Tetragonal CsRbTi4C2P2 from first principles

CsRbTi4C2P2 was modelled from KTi2CP (P4mm; itself a randomly generated crystal) by replacing K by Rb, then replacing 50% of the Rb by Cs in an ordered pattern.

Method
Structure relaxed by PBEsol in our DFT code. Relaxed separately: the machine-learned potential PET-OMat-S and r2SCAN (our DFT code).

Computing times, on virtual CPUs of a shared Intel Xeon (Granite Rapids) server
Method | k-points | One run
PBEsol (our DFT code) | 5×5×5 | 78 s on 1 CPU
r2SCAN (our DFT code) | 5×5×5 | 59 s on 1 CPU
PBE0 (VASP) | 3×3×3 | not given
PET-OMat-S | n/a | under 1 s on 1 CPU
One run is the wall time to compute the 10-atom cell from scratch, at fixed geometry with those k-points, plus any analysis of its bands, orbitals and charges, which differs between methods.

The formation energy's elemental references include diamond-cubic C and orthorhombic P.

Structure
data_CsRbTi4C2P2
_symmetry_space_group_name_H-M 'I4mm'
_symmetry_Int_Tables_number 107
_cell_length_a 5.717
_cell_length_b 5.717
_cell_length_c 14.215
_cell_angle_alpha 90
_cell_angle_beta 90
_cell_angle_gamma 90
loop_
_atom_site_label
_atom_site_fract_x
_atom_site_fract_y
_atom_site_fract_z
C1 0 0 0.1831
C2 0 0 0.686
P1 0 0.5 0.3172
Cs1 0 0 0.4687
Rb1 0 0 0.9655
Ti1 0.2499 0.2499 0.22

Properties
Property | PBEsol | PET-OMat-S | r2SCAN
Formation energy (eV/atom) | −0.430 | −0.430 | −0.584
Volume per atom (Å³) | 23.23 | 24.42 | 24.00
Bulk modulus (GPa) | n/a | 47 | n/a

It has no band gap in PBEsol.

Stability
At 0 K, PET-OMat-S finds no imaginary vibration in a supercell of 80 atoms. Its PBEsol energy of mixing from RbTi2CP and CsTi2CP in the P4mm structure is +4 meV/atom.